Relaxed surfaces of MoLa2O6 (R-3)

Miller indices refer to the conventional cell with roughly a = 5.6 Å, c = 13.1 Å. A slab's termination, or an adsorbate's site, needn't be the most stable one. Unless it was free, the lattice is the bulk crystal's, which may come from another functional.

A (0001) slab (6 La, 3 Mo and 18 O atoms), relaxed in r2SCAN with the first 9 atoms held:
27
Lattice="5.8505 0 0 -2.9252 5.0667 0 0 0 26.4172" pbc="T T F"
O 3.903 0.453 12.131
O 1.366 1.46 12.131
O 3.506 3.154 12.131
La 0 3.378 12.208
Mo 2.925 1.689 13.209
La 0 0 14.209
O 2.344 0.224 14.286
O 4.484 1.918 14.286
O 1.947 2.925 14.286
O 1.015 2.06 7.941
O -1.649 3.158 7.941
O 0.634 4.916 7.941
La 0 0 8.672
Mo 0 3.378 8.691
La 2.925 1.689 9.992
O -0.571 1.927 10.012
O 1.542 3.609 10.012
O -0.971 4.598 10.012
O 0.571 1.451 16.405
La 2.925 1.689 16.425
O -1.954 3.847 16.405
O 1.383 4.836 16.405
Mo 0 0 17.726
La 0 3.378 17.745
O 1.649 0.22 18.477
O 4.836 1.318 18.477
O 2.292 3.529 18.477

A (01-12) slab (6 La, 3 Mo and 18 O atoms), relaxed in r2SCAN with the first 11 atoms held:
27
Lattice="5.4765 0 0 0 5.8505 0 0 0 27.509" pbc="T T F"
La 3.379 0 11.713
La 0.519 2.925 11.808
O 0.718 0.581 11.937
O 1.763 4.291 13.27
O 4.639 4.872 13.447
Mo 0.773 0 13.755
O 2.384 0.978 14.062
O 5.26 1.559 14.239
O 0.829 5.269 15.572
La 1.028 2.925 15.701
La 3.644 0 15.796
O 2.735 3.848 8.098
O 4.737 1.911 8.789
La 0.906 5.421 8.958
Mo 3.395 2.852 9.444
O 2.122 1.494 9.537
O 4.661 4.404 10.066
O 1.993 4.259 10.485
O 3.736 2.317 11.345
O 3.288 3.534 16.164
O 5.03 1.592 17.024
O 2.362 1.447 17.443
O 4.902 4.356 17.972
Mo 3.628 2.998 18.065
La 0.641 0.43 18.551
O 2.286 3.94 18.72
O 4.289 2.003 19.411
